Relaxed crystal structures

Pb3Se2Br2 (C2/m), relaxed in HSEsol:
{"group": "C2/m", "cell": {"a": 14.28, "b": 4.31, "c": 7.943, "beta": 102.44}, "sites": [["Pb", "2a", 0, 0, 0], ["Pb", "4i", 0.2378, 0, 0.7696], ["Se", "4i", 0.371, 0, 0.0951], ["Br", "4i", 0.1321, 0, 0.3505]]}

SbSeBr (Pnma), relaxed in HSEsol:
{"group": "Pnma", "cell": {"a": 8.211, "b": 3.978, "c": 10.556}, "sites": [["Sb", "4c", 0.1148, 0.25, 0.1329], ["Se", "4c", 0.8206, 0.25, 0.0401], ["Br", "4c", 0.5329, 0.25, 0.8023]]}

Hg3AsSe4Br (P63mc), relaxed in HSEsol:
{"group": "P6_3mc", "cell": {"a": 7.7, "c": 9.585}, "sites": [["Hg", "6c", 0.4984, 0.5016, 0.5], ["As", "2a", 0, 0, 0.5155], ["Se", "6c", 0.8496, 0.1504, 0.3785], ["Se", "2b", "1/3", "2/3", 0.6358], ["Br", "2b", "1/3", "2/3", 0.2098]]}

CuSe2Br (P21/c), relaxed in HSEsol:
{"group": "P2_1/n", "cell": {"a": 7.759, "b": 4.696, "c": 11.393, "beta": 103.26}, "sites": [["Cu", "4e", 0.569, 0.3845, 0.2481], ["Se", "4e", 0.4159, 0.7372, 0.336], ["Se", "4e", 0.1457, 0.5347, 0.3409], ["Br", "4e", 0.7956, 0.1383, 0.3925]]}

ScSeBr (Pmmn), relaxed in HSEsol:
{"group": "Pmmn", "origin": 2, "cell": {"a": 3.791, "b": 5.32, "c": 8.243}, "sites": [["Sc", "2b", 0.25, 0.75, 0.1277], ["Se", "2a", 0.25, 0.25, 0.1012], ["Br", "2a", 0.25, 0.25, 0.6498]]}
